Relaxed structures from a DFT study of an adatom of H on free-standing monolayer WSe2 (2H) under 2% biaxial tension

They can include metastable forms and reference structures, such as a clean host or a free molecule. Learned potentials proposed many of the starting structures, and made any amorphous part.

A slab (HSe72W36, charge +2, net moment 1 μB), relaxed in r2SCAN+rVV10:
109
Lattice="20.191 0 0 -10.0955 17.4859 0 0 0 19" pbc="T T F"
Se 0.001 1.944 7.835
Se 3.365 1.939 7.797
Se 6.727 1.943 7.772
Se 10.096 1.948 7.767
Se 13.466 1.944 7.772
Se 16.828 1.939 7.797
Se -1.681 4.856 7.782
Se 1.683 4.856 7.782
Se 5.05 4.857 7.775
Se 8.417 4.855 7.767
Se 11.775 4.855 7.767
Se 15.142 4.857 7.775
Se -3.37 7.769 7.767
Se 0.001 7.773 7.772
Se 3.371 7.769 7.768
Se 6.73 7.768 7.767
Se 10.096 7.774 7.766
Se 13.463 7.768 7.766
Se -5.048 10.687 7.766
Se -1.679 10.683 7.765
Se 1.681 10.683 7.765
Se 5.049 10.687 7.767
Se 8.42 10.683 7.774
Se 11.773 10.683 7.774
Se -6.727 13.596 7.785
Se -3.368 13.598 7.769
Se 0.001 13.604 7.765
Se 3.37 13.598 7.769
Se 6.729 13.596 7.785
Se 10.096 13.606 7.794
Se -8.415 16.513 7.833
Se -5.045 16.519 7.782
Se -1.679 16.514 7.768
Se 1.68 16.514 7.769
Se 5.046 16.519 7.783
Se 8.416 16.513 7.834
W 3.386 -0.001 9.447
W 6.743 0.002 9.419
W 10.096 0.008 9.411
W 13.45 0.002 9.419
W 16.806 -0.001 9.447
W 1.701 2.934 9.447
W 5.055 2.919 9.427
W 8.41 2.912 9.413
W 11.782 2.912 9.413
W 15.138 2.919 9.427
W 18.491 2.934 9.447
W -3.365 5.832 9.419
W 0.001 5.838 9.423
W 3.366 5.832 9.419
W 6.739 5.827 9.414
W 10.096 5.835 9.411
W 13.453 5.827 9.413
W -5.049 8.747 9.411
W -1.689 8.742 9.412
W 1.691 8.742 9.412
W 5.051 8.747 9.412
W 8.41 8.736 9.414
W 11.782 8.736 9.413
W 6.733 11.643 9.419
W 13.46 11.643 9.418
W -3.36 11.652 9.411
W 0.001 11.663 9.409
W 3.361 11.653 9.412
W 10.096 11.658 9.427
W 8.404 14.548 9.446
W 11.789 14.548 9.446
W -5.038 14.573 9.423
W -1.685 14.567 9.411
W 1.686 14.567 9.412
W 5.039 14.573 9.423
W 0.001 0.001 9.506
Se 6.74 1.944 11.066
Se 10.096 1.947 11.058
Se 13.453 1.944 11.066
Se 3.388 1.953 11.087
Se 16.804 1.953 11.087
Se 0.001 2.066 11.104
Se -1.69 4.889 11.077
Se 1.692 4.888 11.077
Se 5.057 4.868 11.063
Se 8.42 4.856 11.058
Se 11.773 4.856 11.058
Se 15.135 4.868 11.063
Se -3.371 7.777 11.059
Se 0.001 7.785 11.059
Se 3.372 7.777 11.059
Se 6.729 7.769 11.058
Se 10.096 7.771 11.059
Se 13.463 7.769 11.058
Se -5.041 10.682 11.059
Se -1.677 10.685 11.055
Se 1.679 10.685 11.055
Se 5.043 10.682 11.06
Se 8.414 10.672 11.064
Se 11.779 10.672 11.064
Se -6.704 13.572 11.072
Se -3.357 13.592 11.061
Se 0.001 13.602 11.056
Se 3.359 13.592 11.061
Se 6.706 13.572 11.073
Se 10.096 13.579 11.09
Se -8.308 16.45 11.107
Se -5.012 16.51 11.075
Se -1.671 16.511 11.058
Se 1.673 16.511 11.058
Se 5.014 16.511 11.076
Se 8.31 16.451 11.107
H 0.001 0 11.235

A slab (HSe72W36, charge +1), relaxed in r2SCAN+rVV10:
109
Lattice="20.191 0 0 -10.0955 17.4859 0 0 0 19" pbc="T T F"
Se 0.001 1.944 7.834
Se 3.364 1.942 7.798
Se 6.731 1.946 7.777
Se 10.096 1.945 7.77
Se 13.461 1.946 7.776
Se 16.828 1.942 7.796
Se -1.685 4.86 7.785
Se 1.687 4.86 7.787
Se 5.051 4.855 7.778
Se 8.414 4.858 7.771
Se 11.777 4.857 7.77
Se 15.141 4.855 7.776
Se -3.366 7.772 7.771
Se 0.001 7.771 7.775
Se 3.368 7.772 7.773
Se 6.733 7.77 7.772
Se 10.096 7.77 7.771
Se 13.459 7.77 7.77
Se -5.047 10.683 7.771
Se -1.682 10.685 7.77
Se 1.684 10.685 7.771
Se 5.049 10.683 7.773
Se 8.416 10.684 7.777
Se 11.776 10.684 7.776
Se -6.728 13.595 7.784
Se -3.364 13.599 7.773
Se 0.001 13.6 7.77
Se 3.366 13.599 7.774
Se 6.73 13.595 7.785
Se 10.096 13.602 7.797
Se -8.412 16.514 7.833
Se -5.043 16.515 7.785
Se -1.68 16.516 7.771
Se 1.682 16.516 7.771
Se 5.044 16.515 7.785
Se 8.413 16.514 7.833
W 3.39 0.002 9.445
W 6.741 0.003 9.42
W 10.096 0.002 9.414
W 13.452 0.003 9.42
W 16.802 0.002 9.445
W 1.697 2.934 9.446
W 5.054 2.917 9.429
W 8.416 2.917 9.416
W 11.776 2.917 9.416
W 15.138 2.917 9.427
W 18.495 2.934 9.445
W 0.001 5.837 9.425
W 3.373 5.835 9.422
W 6.735 5.829 9.417
W 10.096 5.828 9.415
W 13.458 5.829 9.415
W 16.819 5.835 9.42
W -1.683 8.744 9.415
W 1.685 8.744 9.416
W 5.051 8.741 9.416
W 8.415 8.739 9.417
W 11.778 8.739 9.415
W 15.142 8.741 9.414
W 6.729 11.647 9.421
W 13.463 11.647 9.419
W -3.364 11.655 9.414
W 0.001 11.657 9.413
W 3.365 11.655 9.415
W 10.097 11.65 9.427
W -8.402 14.549 9.444
W 8.404 14.549 9.445
W -5.039 14.567 9.423
W -1.68 14.572 9.414
W 1.681 14.572 9.414
W 5.041 14.567 9.424
W 0 -0.001 9.502
Se 6.743 1.946 11.065
Se 10.096 1.944 11.059
Se 13.45 1.946 11.064
Se 3.386 1.953 11.086
Se 16.806 1.954 11.085
Se 0 2.064 11.102
Se -1.694 4.889 11.074
Se 1.695 4.889 11.075
Se 5.058 4.865 11.066
Se 8.417 4.858 11.06
Se 11.776 4.858 11.059
Se 15.135 4.865 11.064
Se -3.368 7.778 11.06
Se 0 7.782 11.062
Se 3.369 7.779 11.061
Se 6.733 7.77 11.06
Se 10.097 7.768 11.059
Se 13.46 7.77 11.058
Se -5.042 10.679 11.059
Se -1.681 10.686 11.057
Se 1.682 10.686 11.058
Se 5.044 10.679 11.061
Se 8.412 10.674 11.065
Se 11.782 10.674 11.064
Se -6.707 13.573 11.072
Se -3.355 13.594 11.06
Se 0.001 13.599 11.057
Se 3.356 13.595 11.061
Se 6.709 13.574 11.074
Se 10.097 13.577 11.085
Se -8.307 16.453 11.101
Se -5.013 16.507 11.073
Se -1.674 16.513 11.059
Se 1.675 16.513 11.059
Se 5.014 16.508 11.073
Se 8.307 16.453 11.102
H 20.187 -0.001 11.23

A slab (HSe72W36, charge +1), relaxed in r2SCAN+rVV10:
109
Lattice="20.191 0 0 -10.0955 17.4859 0 0 0 19" pbc="T T F"
Se 3.371 1.945 7.206
Se 6.732 1.944 7.195
Se 10.093 1.945 7.193
Se 13.456 1.946 7.2
Se 0.013 1.954 7.198
Se 16.815 1.958 7.192
Se -1.682 4.853 7.203
Se 1.688 4.859 7.197
Se 5.051 4.856 7.195
Se 8.413 4.856 7.194
Se 11.775 4.858 7.192
Se 15.139 4.862 7.194
Se -3.365 7.771 7.193
Se 0.001 7.77 7.194
Se 3.366 7.77 7.195
Se 6.732 7.767 7.193
Se 10.095 7.768 7.193
Se 13.46 7.771 7.195
Se -5.048 10.686 7.195
Se -1.683 10.685 7.196
Se 1.682 10.685 7.193
Se 5.046 10.678 7.193
Se 8.415 10.678 7.202
Se 11.781 10.679 7.196
Se -6.731 13.601 7.206
Se -3.365 13.601 7.196
Se 0 13.601 7.193
Se 3.366 13.6 7.2
Se 6.725 13.581 7.191
Se 10.106 13.58 7.194
Se -8.395 16.516 7.199
Se -5.042 16.516 7.199
Se -1.683 16.515 7.196
Se 1.676 16.517 7.193
Se 5.03 16.518 7.191
Se 8.415 16.512 7.281
W 6.733 0.004 8.84
W 10.094 0.004 8.837
W 16.747 0.046 8.849
W 1.686 2.925 8.848
W 5.056 2.918 8.842
W 8.414 2.914 8.838
W 11.771 2.918 8.838
W 15.141 2.926 8.842
W 18.508 2.905 8.847
W 0.006 5.83 8.84
W 3.37 5.828 8.839
W 6.731 5.828 8.837
W 10.096 5.828 8.837
W 13.456 5.828 8.837
W 16.82 5.83 8.838
W -5.047 8.743 8.837
W -1.682 8.74 8.837
W 1.682 8.743 8.837
W 5.051 8.738 8.837
W 8.413 8.733 8.839
W 11.776 8.738 8.838
W 6.722 11.647 8.842
W 10.106 11.646 8.845
W -3.366 11.658 8.838
W 0.002 11.658 8.837
W 3.366 11.651 8.837
W 13.461 11.65 8.841
W -5.041 14.574 8.843
W -1.682 14.571 8.838
W 1.678 14.575 8.837
W 5.053 14.575 8.841
W 11.772 14.573 8.849
W -6.718 17.483 8.85
W 3.354 17.483 8.842
W 0.079 0.043 8.857
W 8.415 14.477 8.85
Se 8.41 16.51 10.327
Se 3.377 1.949 10.487
Se 6.736 1.945 10.485
Se 10.093 1.945 10.482
Se 13.451 1.949 10.48
Se 0.014 1.974 10.504
Se 16.809 1.973 10.499
Se -1.683 4.861 10.479
Se 1.69 4.869 10.487
Se 5.053 4.86 10.484
Se 8.414 4.857 10.48
Se 11.775 4.859 10.482
Se 15.136 4.868 10.484
Se -3.365 7.772 10.481
Se 0.001 7.773 10.482
Se 3.366 7.771 10.48
Se 6.731 7.766 10.483
Se 10.096 7.766 10.482
Se 13.46 7.77 10.48
Se -5.045 10.683 10.483
Se -1.681 10.685 10.479
Se 1.682 10.685 10.481
Se 5.041 10.674 10.484
Se 8.413 10.672 10.483
Se 11.785 10.672 10.486
Se -6.725 13.596 10.482
Se -3.361 13.599 10.484
Se 0 13.599 10.481
Se 3.362 13.598 10.476
Se 6.711 13.57 10.496
Se 10.113 13.569 10.502
Se -8.377 16.509 10.505
Se -5.033 16.514 10.489
Se -1.681 16.515 10.481
Se 1.671 16.515 10.484
Se 5.013 16.511 10.495
H 8.402 16.51 11.809

A slab (HSe72W36, net moment 1 μB), relaxed in r2SCAN+rVV10:
109
Lattice="20.191 0 0 -10.0955 17.4859 0 0 0 19" pbc="T T F"
Se 6.705 13.584 7.245
Se 10.121 13.584 7.245
Se -0.002 1.934 7.307
Se 3.364 1.939 7.29
Se 6.73 1.94 7.284
Se 10.097 1.94 7.284
Se 13.463 1.939 7.29
Se 16.828 1.934 7.307
Se -1.682 4.853 7.288
Se 1.682 4.856 7.282
Se 5.047 4.853 7.279
Se 8.414 4.852 7.277
Se 11.78 4.853 7.279
Se 15.145 4.856 7.282
Se -3.363 7.771 7.28
Se -0.001 7.771 7.28
Se 3.362 7.769 7.275
Se 6.729 7.766 7.269
Se 10.098 7.766 7.269
Se 13.465 7.769 7.275
Se -5.045 10.688 7.278
Se -1.682 10.688 7.281
Se 1.681 10.688 7.278
Se 5.039 10.678 7.267
Se 8.414 10.679 7.264
Se 11.788 10.678 7.267
Se -6.731 13.607 7.287
Se -3.365 13.603 7.285
Se 0.001 13.603 7.285
Se 3.367 13.607 7.287
Se -8.425 16.527 7.308
Se -5.052 16.517 7.292
Se -1.682 16.515 7.288
Se 1.688 16.517 7.292
Se 5.061 16.527 7.308
Se 8.414 16.52 7.341
W 3.365 0.002 8.94
W 6.731 0.001 8.93
W 10.096 0.001 8.93
W 13.462 0.002 8.94
W -1.682 2.922 8.943
W 1.689 2.923 8.932
W 5.05 2.915 8.927
W 8.413 2.914 8.924
W 11.778 2.915 8.927
W 15.138 2.923 8.932
W -3.365 5.831 8.926
W 0.001 5.831 8.926
W 3.366 5.83 8.92
W 6.731 5.828 8.916
W 10.096 5.827 8.916
W 13.461 5.83 8.92
W -5.047 8.744 8.919
W -1.682 8.744 8.922
W 1.683 8.744 8.919
W 5.048 8.74 8.913
W 8.413 8.737 8.907
W 11.779 8.74 8.913
W 6.724 11.65 8.903
W 10.104 11.65 8.903
W -3.365 11.658 8.923
W 0.001 11.658 8.924
W 3.367 11.654 8.918
W 13.46 11.654 8.918
W 8.413 14.504 8.855
W -5.046 14.571 8.93
W -1.682 14.571 8.929
W 1.682 14.571 8.93
W 5.056 14.574 8.93
W 11.771 14.574 8.93
W 0.004 0.013 8.977
W 16.824 0.013 8.977
Se 8.414 10.683 10.542
Se 6.746 13.592 10.547
Se 10.081 13.592 10.547
Se 3.372 1.95 10.576
Se 6.733 1.945 10.569
Se 10.094 1.945 10.569
Se 13.455 1.95 10.576
Se 0.015 1.974 10.587
Se 16.812 1.974 10.587
Se -1.682 4.871 10.575
Se 1.688 4.869 10.569
Se 5.051 4.862 10.563
Se 8.414 4.86 10.561
Se 11.776 4.862 10.563
Se 15.139 4.869 10.569
Se -3.366 7.776 10.564
Se 0.002 7.776 10.564
Se 3.368 7.774 10.559
Se 6.733 7.772 10.555
Se 10.094 7.772 10.554
Se 13.459 7.774 10.56
Se -5.049 10.685 10.562
Se -1.682 10.686 10.565
Se 1.685 10.685 10.562
Se 5.052 10.682 10.555
Se 11.775 10.682 10.555
Se -6.734 13.594 10.565
Se -3.365 13.597 10.57
Se 0.001 13.597 10.57
Se 3.37 13.594 10.565
Se -8.399 16.504 10.591
Se -5.043 16.513 10.575
Se -1.682 16.514 10.571
Se 1.679 16.513 10.575
Se 5.035 16.504 10.591
Se 8.414 16.619 10.716
H 18.509 0.303 11.755

A slab (HSe72W36, net moment 1 μB), relaxed in r2SCAN+rVV10:
109
Lattice="20.191 0 0 -10.0955 17.4859 0 0 0 19" pbc="T T F"
Se 3.368 1.944 7.783
Se 6.733 1.944 7.766
Se 10.096 1.945 7.758
Se 13.46 1.944 7.767
Se 16.824 1.944 7.783
Se -1.685 4.863 7.775
Se 1.686 4.863 7.774
Se 5.051 4.857 7.766
Se 8.415 4.857 7.758
Se 11.777 4.858 7.758
Se 15.142 4.857 7.767
Se -3.366 7.774 7.758
Se 0 7.775 7.762
Se 3.367 7.775 7.757
Se 6.733 7.77 7.758
Se 10.096 7.77 7.758
Se 13.459 7.77 7.758
Se -5.045 10.683 7.758
Se -1.681 10.686 7.756
Se 1.682 10.686 7.756
Se 5.046 10.683 7.757
Se 8.414 10.683 7.766
Se 11.778 10.683 7.766
Se -6.726 13.594 7.775
Se -3.361 13.598 7.762
Se 0.001 13.599 7.756
Se 3.362 13.598 7.762
Se 6.727 13.594 7.774
Se 10.096 13.597 7.783
Se -5.04 16.513 7.775
Se -1.678 16.513 7.758
Se 1.68 16.514 7.758
Se 5.041 16.513 7.775
Se 0.001 1.935 7.857
Se -8.419 16.518 7.857
Se 8.42 16.518 7.857
W 3.413 0.014 9.438
W 10.096 0.001 9.399
W 16.779 0.015 9.438
W 1.72 2.948 9.438
W 5.054 2.917 9.413
W 8.418 2.918 9.402
W 11.775 2.918 9.402
W 15.139 2.917 9.414
W 18.472 2.948 9.438
W -3.37 5.842 9.406
W 0.001 5.843 9.411
W 3.372 5.842 9.406
W 6.736 5.83 9.401
W 10.096 5.828 9.4
W 13.456 5.83 9.402
W -5.048 8.742 9.399
W -1.684 8.748 9.4
W 1.685 8.748 9.4
W 5.049 8.742 9.399
W 8.414 8.737 9.401
W 11.778 8.737 9.401
W -6.721 11.645 9.406
W 6.722 11.645 9.406
W -3.361 11.653 9.4
W 0.001 11.657 9.399
W 3.362 11.653 9.4
W 10.096 11.651 9.413
W 8.402 14.523 9.438
W 11.789 14.523 9.438
W -5.034 14.563 9.412
W -1.677 14.57 9.4
W 1.678 14.57 9.4
W 5.035 14.564 9.411
W -3.35 17.484 9.406
W 3.351 17.484 9.406
W 0 -0.001 9.549
Se 6.745 1.945 11.047
Se 10.096 1.944 11.042
Se 13.447 1.945 11.047
Se 5.058 4.868 11.046
Se 8.417 4.859 11.043
Se 11.775 4.859 11.043
Se 15.135 4.868 11.046
Se -3.368 7.782 11.044
Se 0.001 7.788 11.045
Se 3.369 7.782 11.044
Se 6.732 7.771 11.042
Se 10.096 7.768 11.043
Se 13.46 7.771 11.042
Se -5.039 10.677 11.044
Se -1.68 10.687 11.042
Se 1.681 10.687 11.042
Se 5.04 10.677 11.044
Se 8.409 10.672 11.046
Se 11.783 10.672 11.047
Se -3.35 13.591 11.045
Se 0.001 13.597 11.042
Se 3.351 13.591 11.045
Se -1.671 16.511 11.045
Se 1.672 16.511 11.045
Se 3.393 1.958 11.078
Se 16.799 1.958 11.078
Se 0 2.092 11.088
Se -1.695 4.9 11.061
Se 1.697 4.9 11.061
Se -6.699 13.567 11.061
Se 6.7 13.567 11.061
Se 10.096 13.569 11.078
Se -8.282 16.439 11.088
Se 8.283 16.44 11.088
Se -5.003 16.504 11.061
Se 5.005 16.504 11.061
H -10.093 17.484 11.244

A slab (HSe72W36, net moment 1 μB), relaxed in r2SCAN+rVV10:
109
Lattice="20.191 0 0 -10.0955 17.4859 0 0 0 19" pbc="T T F"
Se 6.736 1.944 7.21
Se 10.097 1.944 7.21
Se 13.459 1.945 7.222
Se 0.016 1.972 7.206
Se 3.373 1.951 7.219
Se 16.818 1.961 7.207
Se -1.681 4.859 7.221
Se 1.691 4.868 7.21
Se 5.053 4.859 7.211
Se 8.416 4.856 7.211
Se 11.778 4.856 7.21
Se 15.142 4.863 7.212
Se -3.363 7.772 7.209
Se 0.002 7.774 7.21
Se 3.366 7.772 7.209
Se 6.733 7.767 7.211
Se 10.098 7.767 7.21
Se 13.463 7.769 7.211
Se -5.043 10.683 7.211
Se -1.68 10.685 7.21
Se 1.683 10.684 7.21
Se 5.043 10.674 7.21
Se 8.411 10.676 7.219
Se 11.783 10.677 7.215
Se -6.724 13.597 7.218
Se -3.36 13.599 7.211
Se 0.001 13.599 7.209
Se 3.365 13.599 7.221
Se 6.715 13.573 7.207
Se 10.111 13.578 7.213
Se -8.386 16.514 7.213
Se -5.037 16.516 7.215
Se -1.679 16.515 7.211
Se 1.678 16.514 7.212
Se 5.029 16.514 7.207
Se 8.421 16.51 7.313
W 3.381 0.003 8.859
W 6.74 0.004 8.853
W 10.096 0.003 8.853
W 0.1 0.072 8.863
W 16.734 0.055 8.864
W -1.682 2.91 8.859
W 1.69 2.936 8.858
W 5.058 2.918 8.854
W 8.417 2.914 8.852
W 11.773 2.918 8.855
W 15.146 2.927 8.859
W -3.368 5.836 8.854
W 0.009 5.835 8.854
W 3.371 5.835 8.852
W 6.734 5.827 8.852
W 10.099 5.827 8.852
W 13.458 5.828 8.853
W -5.043 8.741 8.852
W -1.681 8.743 8.851
W 1.684 8.743 8.851
W 5.046 8.736 8.852
W 8.416 8.733 8.854
W 11.78 8.734 8.853
W 3.365 11.647 8.854
W 6.716 11.641 8.859
W 10.101 11.643 8.859
W -6.722 11.652 8.854
W -3.361 11.656 8.851
W 0.002 11.657 8.851
W 8.402 14.449 8.864
W -8.404 14.568 8.859
W -5.039 14.568 8.854
W -1.678 14.57 8.852
W 1.676 14.571 8.854
W 5.052 14.574 8.859
W 3.356 17.479 8.859
Se 8.422 16.51 10.309
Se 6.738 1.944 10.495
Se 10.095 1.944 10.496
Se 13.453 1.948 10.493
Se 0.02 1.986 10.514
Se 3.378 1.954 10.495
Se 16.815 1.975 10.515
Se -1.68 4.866 10.49
Se 1.693 4.875 10.498
Se 5.054 4.86 10.494
Se 8.416 4.856 10.493
Se 11.777 4.858 10.496
Se 15.14 4.87 10.498
Se -3.362 7.775 10.495
Se 0.002 7.776 10.494
Se 3.365 7.772 10.495
Se 6.731 7.766 10.494
Se 10.099 7.765 10.495
Se 13.464 7.77 10.493
Se -5.041 10.682 10.494
Se -1.68 10.685 10.492
Se 1.68 10.683 10.494
Se 5.038 10.669 10.499
Se 8.411 10.67 10.495
Se 11.788 10.672 10.494
Se -6.718 13.594 10.494
Se -3.358 13.597 10.494
Se -0.001 13.597 10.495
Se 3.359 13.595 10.49
Se 6.704 13.562 10.514
Se 10.12 13.568 10.508
Se -8.372 16.51 10.508
Se -5.03 16.514 10.494
Se -1.679 16.514 10.493
Se 1.671 16.512 10.498
Se 5.016 16.51 10.514
H 8.415 16.52 11.794

A slab (HSe72W36, charge +1), relaxed in HSE06:
109
Lattice="20.1177 0 0 -10.0589 17.4225 0 0 0 19" pbc="T T F"
Se 0 1.937 7.835
Se 3.351 1.935 7.799
Se 6.706 1.938 7.779
Se 10.059 1.938 7.773
Se 13.412 1.939 7.779
Se 16.767 1.935 7.799
Se -1.679 4.843 7.787
Se 1.68 4.843 7.788
Se 5.032 4.838 7.779
Se 8.383 4.839 7.773
Se 11.734 4.84 7.772
Se 15.086 4.838 7.779
Se -3.355 7.744 7.774
Se 0 7.743 7.777
Se 3.355 7.744 7.774
Se 6.707 7.741 7.773
Se 10.058 7.741 7.772
Se 13.41 7.742 7.772
Se -5.03 10.644 7.773
Se -1.677 10.646 7.772
Se 1.676 10.646 7.773
Se 5.029 10.644 7.774
Se 8.384 10.644 7.778
Se 11.733 10.645 7.777
Se -6.704 13.546 7.785
Se 3.352 13.55 7.776
Se 6.704 13.546 7.785
Se -3.352 13.55 7.776
Se 0 13.551 7.772
Se 10.059 13.552 7.796
Se -8.381 16.453 7.833
Se -5.025 16.455 7.787
Se -1.675 16.456 7.774
Se 1.675 16.456 7.774
Se 5.025 16.455 7.787
Se 8.381 16.454 7.833
W 3.376 0.001 9.443
W 6.715 0.002 9.419
W 10.059 0.002 9.413
W 13.403 0.002 9.418
W 16.742 0.001 9.443
W -1.689 2.923 9.444
W 1.69 2.923 9.444
W 5.035 2.906 9.426
W 8.385 2.906 9.414
W 11.733 2.906 9.414
W 15.084 2.906 9.426
W 0 5.815 9.423
W 3.36 5.814 9.42
W 6.709 5.808 9.415
W 10.059 5.807 9.412
W 13.408 5.808 9.414
W 16.758 5.814 9.419
W -1.678 8.713 9.414
W 1.678 8.713 9.414
W 5.031 8.709 9.413
W 8.383 8.707 9.414
W 11.734 8.707 9.413
W 15.086 8.71 9.412
W -3.353 11.613 9.413
W 0 11.615 9.412
W 3.352 11.613 9.413
W 6.703 11.605 9.418
W 10.059 11.608 9.424
W 13.414 11.605 9.417
W -5.023 14.514 9.422
W -1.675 14.519 9.413
W 1.675 14.519 9.413
W 5.022 14.514 9.422
W 8.372 14.497 9.441
W 11.745 14.497 9.441
W 0 -0.001 9.499
Se 3.373 1.946 11.08
Se 6.717 1.938 11.059
Se 10.059 1.937 11.054
Se 13.401 1.939 11.059
Se 16.745 1.947 11.08
Se 0.001 2.057 11.095
Se 5.038 4.847 11.059
Se 8.386 4.841 11.054
Se 11.732 4.841 11.054
Se 15.079 4.847 11.059
Se -1.688 4.872 11.069
Se 1.688 4.872 11.069
Se 6.707 7.742 11.054
Se 10.059 7.74 11.053
Se 13.41 7.742 11.053
Se -3.357 7.751 11.055
Se 0 7.754 11.057
Se 3.356 7.75 11.056
Se -5.025 10.64 11.054
Se -1.676 10.648 11.052
Se 1.675 10.648 11.053
Se 5.025 10.64 11.055
Se 8.38 10.635 11.058
Se 11.738 10.635 11.058
Se -6.685 13.525 11.067
Se -3.344 13.545 11.056
Se 0 13.549 11.052
Se 3.344 13.545 11.056
Se 6.684 13.524 11.067
Se 10.059 13.527 11.078
Se -8.281 16.393 11.093
Se -4.997 16.447 11.068
Se 4.996 16.448 11.068
Se 8.279 16.391 11.094
Se -1.668 16.453 11.055
Se 1.669 16.453 11.055
H 20.104 0.019 11.228

A slab (HSe72W36, charge +1), relaxed in HSE06:
109
Lattice="20.1177 0 0 -10.0589 17.4225 0 0 0 19" pbc="T T F"
Se 3.358 1.938 7.208
Se 6.708 1.938 7.197
Se 10.057 1.937 7.198
Se 13.406 1.938 7.21
Se 0.012 1.95 7.201
Se 16.752 1.95 7.202
Se -1.677 4.837 7.21
Se 1.682 4.845 7.199
Se 5.032 4.84 7.197
Se 8.383 4.839 7.199
Se 11.733 4.84 7.198
Se 15.083 4.845 7.2
Se -3.353 7.743 7.198
Se 0 7.743 7.198
Se 3.354 7.743 7.199
Se 6.707 7.741 7.198
Se 10.058 7.74 7.198
Se 13.411 7.743 7.2
Se -5.03 10.646 7.198
Se -1.676 10.647 7.199
Se 1.677 10.646 7.198
Se 5.027 10.64 7.201
Se 8.382 10.641 7.21
Se 11.737 10.64 7.2
Se 6.699 13.533 7.203
Se 10.064 13.532 7.202
Se -6.709 13.552 7.209
Se -3.353 13.55 7.197
Se 0 13.551 7.198
Se 3.355 13.551 7.211
Se -8.364 16.457 7.201
Se -5.022 16.456 7.199
Se -1.676 16.455 7.199
Se 1.669 16.455 7.2
Se 5.01 16.457 7.203
Se 8.382 16.454 7.291
W 6.709 0.003 8.838
W 10.056 0.003 8.839
W 1.68 2.918 8.847
W 5.037 2.908 8.84
W 8.382 2.903 8.838
W 11.728 2.908 8.842
W 15.085 2.917 8.848
W 18.441 2.896 8.849
W 0.006 5.811 8.841
W 3.357 5.808 8.839
W 6.706 5.807 8.838
W 10.059 5.807 8.839
W 13.407 5.808 8.84
W 16.759 5.811 8.841
W -5.029 8.711 8.838
W -1.677 8.71 8.838
W 1.676 8.711 8.838
W 5.031 8.707 8.84
W 8.382 8.702 8.842
W 11.734 8.707 8.84
W -3.354 11.615 8.837
W 0.001 11.615 8.838
W 3.353 11.608 8.842
W 6.695 11.605 8.848
W 10.069 11.605 8.848
W 13.412 11.608 8.841
W -5.024 14.522 8.84
W -1.677 14.517 8.838
W 1.67 14.521 8.842
W 11.728 14.523 8.849
W -6.692 17.418 8.846
W 3.339 17.418 8.848
W 0.08 0.046 8.857
W 16.685 0.045 8.857
W 8.382 14.428 8.857
W 5.036 14.522 8.85
Se 8.382 16.454 10.326
Se 3.366 1.942 10.48
Se 6.71 1.937 10.48
Se 10.054 1.937 10.481
Se 13.399 1.942 10.482
Se 0.017 1.97 10.5
Se 16.748 1.97 10.5
Se -1.676 4.846 10.477
Se 5.034 4.842 10.48
Se 8.382 4.839 10.478
Se 11.731 4.842 10.481
Se 1.684 4.853 10.484
Se 15.081 4.853 10.485
Se -3.353 7.746 10.479
Se 0 7.746 10.479
Se 3.353 7.743 10.478
Se 6.705 7.738 10.481
Se 10.059 7.738 10.481
Se 13.412 7.743 10.478
Se -5.027 10.645 10.479
Se -1.677 10.647 10.476
Se 1.673 10.645 10.48
Se 5.021 10.633 10.485
Se 8.382 10.633 10.482
Se 11.744 10.633 10.485
Se -6.7 13.548 10.477
Se -3.351 13.549 10.479
Se -0.003 13.549 10.479
Se 3.347 13.547 10.478
Se 6.685 13.519 10.501
Se 10.079 13.52 10.5
Se -8.343 16.452 10.5
Se -5.014 16.453 10.483
Se -1.677 16.454 10.478
Se 1.66 16.453 10.485
Se 4.991 16.452 10.501
H 8.377 16.451 11.803
